Relaxed structures: In0.4375Ga0.5625As/AlAs0.75Sb0.25 on In0.375Ga0.625As(001)

Each layer is strained to the substrate's lattice, and an alloy is one quasirandom cell.

A superlattice of the two layers (Al24As42Ga14In10Sb6), relaxed in r2SCAN:
96
Lattice="8.2222 0 0 0 8.2222 0 0 0 34.8879" pbc="T T T"
Ga 4.131 4.036 0.739
In 8.19 4.116 0.675
In 0.002 8.215 0.735
Ga 4.104 0.065 0.828
As 6.072 4.084 2.235
As 2.139 4.17 2.151
As 6.094 0.024 2.282
As 2.125 8.159 2.252
Ga 2.107 6.131 3.625
Ga 6.117 6.147 3.619
In 2.076 2.088 3.724
Ga 6.13 2.074 3.679
As 8.218 6.076 4.95
As 8.097 2.152 5.123
As 4.117 6.158 5.077
As 4.224 2.055 5.212
Ga 4.144 4.148 6.519
Ga 8.174 4.165 6.512
Ga 4.153 8.179 6.521
In 8.187 8.175 6.532
As 2.061 4.119 7.836
As 2.171 8.221 7.933
As 6.144 4.223 7.958
As 6.054 8.117 8.052
In 2.13 2.087 9.49
In 6.109 2.086 9.493
In 2.12 6.141 9.491
Ga 6.107 6.143 9.49
As 8.116 6.157 10.859
As 0.007 2.065 10.981
As 4.225 6.138 11.077
As 4.122 2.078 11.203
In 8.187 4.154 12.516
Ga 4.163 8.179 12.504
In 8.172 8.18 12.487
Ga 4.154 4.151 12.558
As 2.151 8.096 13.89
As 2.147 4.232 13.962
As 6.081 4.118 14.083
As 6.072 8.215 14.059
In 2.103 2.022 15.363
Ga 6.114 2.05 15.448
Ga 2.096 6.199 15.423
Ga 6.129 6.171 15.467
As 8.151 2.027 16.823
As 0.017 6.193 16.805
As 4.096 6.19 16.892
As 4.178 2.033 16.955
Al 0.068 4.099 18.143
Al 8.204 0.013 18.241
Al 4.036 4.125 18.243
Al 4.13 8.209 18.331
As 2.024 0.021 19.639
As 2.017 4.085 19.637
As 6.202 0.011 19.72
Sb 6.2 4.115 19.723
Al 1.961 6.168 20.984
Al 2.039 2.047 21.075
Al 6.18 1.963 21.237
Al 6.294 6.275 21.189
As 4.05 2.036 22.543
As 0.06 2.039 22.564
As 0.089 6.183 22.578
Sb 4.058 6.177 22.557
Al 0.127 0.007 23.976
Al 3.999 4.003 24.032
Al 0.109 4.104 23.956
Al 3.982 0.1 24.055
As 2.031 0.017 25.514
Sb 6.186 0.014 25.494
As 2.032 4.094 25.506
Sb 6.185 4.096 25.492
Al 2.034 2.043 26.913
Al 2.049 6.18 26.896
Al 6.187 2.056 27.117
Al 6.17 6.165 27.095
As 0.067 2.042 28.4
As 4.048 2.04 28.368
As 0.061 6.182 28.404
As 4.047 6.184 28.373
Al 3.981 4.109 29.723
Al 0.04 0.02 29.817
Al 4.074 0.005 29.793
Al 0.124 4.095 29.754
As 2.067 0.019 31.237
As 6.159 0.04 31.158
Sb 6.15 4.086 31.191
As 2.067 4.087 31.255
Al 2.008 6.174 32.586
Al 6.239 6.288 32.601
Al 2.089 2.039 32.685
Al 6.126 1.951 32.732
As 0.007 2.027 33.998
As 0.008 6.193 33.977
As 4.097 2.017 34.19
Sb 4.129 6.196 34.154
